Relaxed point defects in LaInTeO6 (P-31c)

Each is one defect in a periodic cell, named by the atoms that it adds and removes. Nearby atoms may have rearranged, and its site needn't be the most stable one. Unless it was free, the lattice is the bulk crystal's, which may come from another functional.

One O vacancy (In8La8O47Te8, charge +2), loosely relaxed in r2SCAN:
71
Lattice="0 0 10.24 10.8198 0 0 5.4099 9.3702 0" pbc="T T T"
O 7.399 0.152 1.444
O 1.861 2.733 1.419
O 7.312 2.89 1.436
O 10.119 4.831 1.437
O 4.694 4.853 1.45
O 12.428 6.332 1.416
O 7.016 6.397 1.409
O 4.552 7.608 1.403
O 4.271 1.639 1.516
O 9.727 1.579 1.468
O 9.962 7.577 1.519
In 10.801 3.099 2.525
In 5.52 3.199 2.544
Te 5.422 6.298 2.511
In 13.535 7.812 2.546
Te 8.126 1.544 2.563
Te 10.887 6.203 2.552
Te 2.816 1.748 2.731
In 8.192 7.623 2.702
O 3.371 0.121 3.528
O 1.154 1.57 3.615
O 6.519 1.639 3.638
O 11.669 4.765 3.578
O 6.226 4.933 3.613
O 6.275 7.702 3.562
O 8.827 0.144 3.678
O 8.984 2.879 3.659
O 9.335 6.207 3.726
O 3.877 6.362 3.653
O 11.711 7.532 3.68
O 3.679 2.998 3.779
La 8.11 4.635 5.169
La 13.515 4.825 5.197
La 16.171 9.339 5.166
La 10.885 9.35 5.157
O 4.555 1.757 6.586
O 9.964 1.784 6.578
O 6.962 3.047 6.566
O 12.407 3.069 6.571
O 4.657 4.526 6.59
O 10.083 4.535 6.581
O 7.247 6.494 6.575
O 12.601 6.509 6.58
O 15.067 7.719 6.585
O 9.685 7.789 6.608
O 7.366 9.235 6.571
O 12.793 9.225 6.569
In 2.695 1.567 7.68
In 8.096 1.594 7.657
Te 5.388 3.112 7.684
Te 10.826 3.128 7.675
In 5.405 6.235 7.692
In 10.765 6.251 7.702
Te 8.082 7.836 7.69
Te 13.482 7.806 7.677
O 6.252 1.777 8.781
O 11.658 1.781 8.784
O 3.812 3.05 8.793
O 9.239 3.045 8.781
O 6.133 4.518 8.783
O 11.548 4.537 8.783
O 8.924 6.49 8.791
O 14.352 6.49 8.785
O 11.913 7.745 8.786
O 6.477 7.775 8.773
O 8.784 9.227 8.847
O 14.184 9.232 8.778
La 10.624 -0.001 10.104
La 8.127 4.683 10.204
La 13.53 4.702 10.189
La 10.855 9.354 10.217

One O vacancy (In16La16O95Te16, charge +1, atomic moments summing to 0.7 μB), relaxed in r2SCAN:
143
Lattice="-8.1149 -4.6851 -10.24 -8.1149 -4.6851 10.24 -13.5248 4.6851 0" pbc="T T T"
O -11.517 -4.552 -8.801
O -14.646 -3.044 -8.815
O -17.112 -1.8 -8.719
Te -16.193 -3.164 -7.681
Te -10.818 -3.143 -7.675
In -13.507 -1.581 -7.676
In -18.876 -1.692 -7.49
O -15.433 -4.571 -6.615
O -10.096 -4.546 -6.567
O -12.412 -3.094 -6.592
O -7.039 -3.059 -6.558
O -15.358 -1.822 -6.575
O -9.979 -1.795 -6.58
O -20.811 -1.714 -6.616
O -17.747 -3.16 -6.512
O -18.23 0.069 -6.546
La -13.522 -4.715 -5.096
La -8.162 -4.675 -5.079
La -16.182 -0.047 -5.104
La -10.824 -0.001 -5.101
O -19.79 -2.929 -3.67
O -17.353 -1.652 -3.667
O -6.551 -1.645 -3.664
O -19.687 -0.187 -3.669
O -17.094 1.734 -3.681
O -14.659 -6.347 -3.624
O -16.965 -4.868 -3.648
O -11.558 -4.852 -3.638
O -25.217 -2.917 -3.623
O -14.378 -2.91 -3.65
O -8.988 -2.896 -3.646
O -22.779 -1.648 -3.649
O -11.945 -1.636 -3.647
O -14.261 -0.159 -3.649
O -8.86 -0.156 -3.646
In -21.648 -3.139 -2.564
In -16.231 -3.145 -2.554
Te -18.94 -1.589 -2.568
In -18.965 1.529 -2.575
Te -16.272 3.087 -2.6
Te -16.249 -6.274 -2.537
In -27.062 -3.132 -2.498
In -10.827 -3.132 -2.537
Te -24.355 -1.576 -2.533
Te -13.529 -1.569 -2.547
Te -8.125 -1.565 -2.544
In -13.536 1.559 -2.55
O -17.848 -6.352 -1.454
O -20.923 -4.862 -1.459
O -18.087 -2.924 -1.464
O -7.281 -2.916 -1.455
O -20.522 -1.657 -1.462
O -4.318 -1.662 -1.487
O -15.118 -1.638 -1.455
O -18.207 -0.176 -1.471
O -15.39 1.807 -1.452
O -15.422 -7.628 -1.425
O -12.414 -6.314 -1.427
O -15.518 -4.869 -1.434
O -10.088 -4.852 -1.441
O -26.365 -4.846 -1.356
O -23.498 -2.918 -1.44
O -12.677 -2.901 -1.44
O -9.711 -1.623 -1.443
O -12.803 -0.158 -1.447
O -7.382 -0.164 -1.448
O -9.993 1.781 -1.414
O -12.447 3.068 -1.42
La -0.243 -0.032 -0.109
La -24.295 -4.719 0.015
La -18.945 -4.69 0.002
La -13.533 -4.667 0.008
La -21.632 -0.026 0.004
La -16.243 -0.012 -0.003
La -10.838 -0.016 0.015
La -5.401 -0.027 -0.004
O -14.393 -6.476 1.447
O -14.215 0.171 1.432
O -14.386 2.916 1.448
O -17.333 -7.77 1.47
O -19.775 -6.495 1.454
O -22.352 -4.551 1.469
O -11.574 -4.557 1.486
O -16.971 -4.519 1.464
O -25.439 -3.105 1.465
O -20.045 -3.075 1.481
O -9.246 -3.09 1.464
O -14.643 -3.044 1.469
O -22.482 -1.808 1.471
O -17.08 -1.777 1.47
O -11.67 -1.802 1.474
O -6.258 -1.807 1.45
O -19.662 0.137 1.459
O -8.846 0.139 1.459
O -17.344 1.614 1.468
O -11.912 1.722 1.464
In -8.118 -1.592 2.546
Te -13.521 1.581 2.542
Te -13.521 -7.804 2.597
In -16.248 -6.24 2.551
Te -21.632 -3.143 2.577
Te -16.228 -3.115 2.568
Te -10.825 -3.147 2.575
In -24.328 -1.58 2.565
In -18.935 -1.572 2.572
In -13.518 -1.548 2.573
Te -18.937 1.545 2.56
In -16.241 3.107 2.583
O -12.744 0.196 3.633
O -12.666 -6.517 3.682
O -20.906 -4.551 3.682
O -10.091 -4.554 3.677
O -15.495 -4.533 3.657
O -23.225 -3.085 3.668
O -17.803 -3.051 3.684
O -12.408 -3.055 3.68
O -7 -3.074 3.656
O -20.787 -1.805 3.681
O -15.371 -1.774 3.669
O -9.958 -1.812 3.669
O -4.565 -1.801 3.668
O -18.209 0.145 3.674
O -15.093 1.621 3.656
La -13.569 -4.669 5.131
La -21.623 -0.004 5.124
La -16.257 -0.005 5.142
La -10.82 -0.072 5.151
O -11.589 -4.87 6.555
O -19.791 -2.896 6.62
O -14.415 -2.91 6.583
O -8.985 -2.926 6.589
O -11.983 -1.653 6.561
O -22.777 -1.628 6.584
O -17.365 -1.604 6.643
O -19.682 -0.153 6.632
O -14.279 -0.169 6.581
In -10.861 -3.131 7.636
In -16.26 -3.134 7.706
Te -18.956 -1.556 7.736
Te -13.555 -1.577 7.683
O -10.178 -4.844 8.763
O -12.698 -2.924 8.766
O -15.128 -1.646 8.792

One O vacancy (In8La8O47Te8, charge +2), loosely relaxed in HSE06:
71
Lattice="0 0 10.24 10.8198 0 0 5.4099 9.3702 0" pbc="T T T"
O 1.861 2.726 1.431
O 7.318 2.89 1.444
O 10.12 4.83 1.446
O 12.427 6.329 1.426
O 7.015 6.397 1.42
O 4.559 7.612 1.411
O 7.395 0.153 1.451
O 4.268 1.645 1.524
O 9.727 1.572 1.477
O 4.695 4.856 1.459
O 9.965 7.574 1.528
In 10.796 3.1 2.53
In 5.527 3.203 2.546
Te 5.421 6.297 2.512
In 13.535 7.812 2.545
Te 8.123 1.542 2.563
Te 10.885 6.202 2.553
Te 2.824 1.762 2.738
In 8.2 7.606 2.71
O 3.36 0.121 3.498
O 1.163 1.576 3.608
O 6.521 1.637 3.635
O 11.669 4.768 3.572
O 6.227 4.938 3.61
O 3.879 6.364 3.648
O 6.278 7.7 3.551
O 8.829 0.145 3.672
O 8.979 2.873 3.654
O 9.34 6.198 3.723
O 11.71 7.53 3.674
O 3.681 3.008 3.775
La 8.114 4.635 5.173
La 13.514 4.822 5.193
La 10.885 9.349 5.161
La 16.178 9.342 5.166
O 4.557 1.758 6.593
O 9.965 1.784 6.584
O 6.959 3.05 6.574
O 12.405 3.074 6.582
O 4.656 4.525 6.596
O 10.083 4.529 6.592
O 7.251 6.496 6.58
O 12.602 6.505 6.585
O 15.063 7.721 6.587
O 9.685 7.792 6.615
O 7.367 9.233 6.577
O 12.79 9.223 6.578
In 2.693 1.567 7.679
In 8.095 1.598 7.658
Te 5.386 3.112 7.685
Te 10.826 3.125 7.677
In 5.408 6.237 7.687
In 10.761 6.249 7.702
Te 8.082 7.836 7.689
Te 13.482 7.803 7.674
O 6.248 1.777 8.775
O 11.655 1.778 8.779
O 9.24 3.048 8.775
O 3.812 3.052 8.785
O 6.132 4.517 8.773
O 11.549 4.534 8.777
O 8.921 6.49 8.784
O 14.348 6.486 8.772
O 11.914 7.749 8.776
O 6.477 7.779 8.764
O 8.784 9.224 8.839
O 14.182 9.228 8.764
La 16.013 9.368 10.081
La 8.126 4.686 10.203
La 13.534 4.704 10.189
La 10.851 9.358 10.22

One O vacancy (In8La8O47Te8, charge +1, atomic moments summing to 0.7 μB), relaxed in HSE06:
71
Lattice="0 0 10.24 10.8198 0 0 5.4099 9.3702 0" pbc="T T T"
La 10.893 9.262 0.002
O 4.382 1.569 1.429
O 1.915 2.943 1.422
O 7.364 2.922 1.429
O 4.707 4.869 1.419
O 12.383 6.435 1.441
O 7.45 0.163 1.454
O 9.77 1.586 1.463
O 10.136 4.86 1.454
O 7.004 6.418 1.48
O 4.53 7.602 1.47
O 9.892 7.569 1.544
In 5.487 3.145 2.449
Te 2.771 1.594 2.545
Te 8.17 1.572 2.547
In 10.863 3.137 2.51
Te 5.397 6.268 2.546
Te 10.852 6.246 2.582
In 13.521 7.83 2.654
In 8.156 7.652 2.798
O 1.152 1.673 3.647
O 6.578 1.678 3.624
O 3.663 2.848 3.63
O 9.028 2.902 3.635
O 11.667 4.847 3.605
O 6.176 4.871 3.607
O 3.823 6.281 3.647
O 6.222 7.642 3.648
O 3.401 0.072 3.651
O 8.866 0.179 3.683
O 9.295 6.178 3.733
O 11.637 7.614 3.686
La 5.407 0.105 5.133
La 10.842 0.086 5.142
La 2.729 4.6 5.134
La 8.074 4.58 5.144
O 12.704 6.41 6.543
O 4.466 1.834 6.601
O 9.906 1.778 6.609
O 6.918 2.995 6.562
O 12.351 3.013 6.607
O 10.047 4.499 6.577
O 4.688 4.551 6.583
O 7.301 6.489 6.578
O 9.713 7.815 6.598
O 15.116 7.793 6.58
O 7.375 9.24 6.622
O 12.751 9.188 6.562
In 10.799 6.228 7.589
In 5.442 6.258 7.645
Te 13.505 7.776 7.614
In 8.043 1.57 7.677
Te 5.363 3.132 7.704
Te 10.774 3.109 7.702
Te 8.124 7.836 7.691
In 2.666 1.572 7.779
O 11.95 7.656 8.731
O 11.588 1.748 8.807
O 6.184 1.754 8.771
O 3.781 3.134 8.792
O 9.18 3.057 8.781
O 6.172 4.52 8.754
O 11.513 4.523 8.766
O 8.988 6.495 8.763
O 14.419 6.526 8.759
O 6.528 7.746 8.784
O 8.828 9.222 8.843
O 14.139 9.217 8.762
La 15.963 9.293 10.109
La 8.145 4.754 10.227
La 13.486 4.79 10.215

One O vacancy (In8La8O47Te8), loosely relaxed in HSE06:
71
Lattice="0 0 10.24 10.8198 0 0 5.4099 9.3702 0" pbc="T T T"
La 8.152 4.756 0.005
La 13.463 4.772 0.005
La 10.899 9.28 0.021
O 4.438 1.555 1.373
O 7.365 2.933 1.431
O 1.905 3.027 1.42
O 4.72 4.878 1.399
O 7.471 0.169 1.458
O 9.771 1.61 1.462
O 10.134 4.871 1.472
O 7.019 6.41 1.511
O 12.38 6.449 1.455
O 4.546 7.611 1.491
O 9.889 7.574 1.541
Te 2.699 1.466 2.415
In 5.437 3.102 2.419
Te 8.176 1.589 2.55
In 10.892 3.15 2.536
Te 5.4 6.252 2.555
Te 10.845 6.265 2.593
In 13.528 7.837 2.672
In 8.155 7.699 2.812
O 3.611 2.76 3.536
O 6.587 1.682 3.624
O 9.024 2.926 3.636
O 6.143 4.832 3.61
O 11.659 4.883 3.636
O 3.809 6.254 3.635
O 3.433 0.043 3.74
O 8.883 0.194 3.681
O 1.126 1.712 3.689
O 9.285 6.192 3.737
O 6.214 7.61 3.68
O 11.632 7.641 3.682
La 5.359 0.13 5.101
La 10.891 0.132 5.114
La 2.751 4.491 5.073
La 8.059 4.593 5.131
O 12.724 6.382 6.533
O 9.908 1.781 6.611
O 4.449 1.862 6.595
O 6.922 2.998 6.558
O 12.348 3.018 6.628
O 10.032 4.498 6.58
O 4.698 4.556 6.573
O 7.305 6.491 6.587
O 9.713 7.812 6.607
O 15.13 7.796 6.572
O 12.753 9.177 6.555
O 7.376 9.244 6.65
In 10.816 6.231 7.574
In 5.438 6.268 7.644
Te 13.516 7.763 7.599
In 8.04 1.549 7.663
Te 5.367 3.142 7.701
Te 10.761 3.112 7.709
Te 8.131 7.834 7.704
In 2.668 1.577 7.799
O 6.182 4.526 8.75
O 11.96 7.654 8.72
O 6.185 1.757 8.755
O 11.584 1.754 8.817
O 9.166 3.046 8.784
O 3.787 3.142 8.794
O 11.488 4.526 8.775
O 8.998 6.49 8.769
O 14.425 6.52 8.756
O 6.537 7.742 8.801
O 14.159 9.209 8.755
O 8.837 9.223 8.851
La 15.97 9.306 10.129
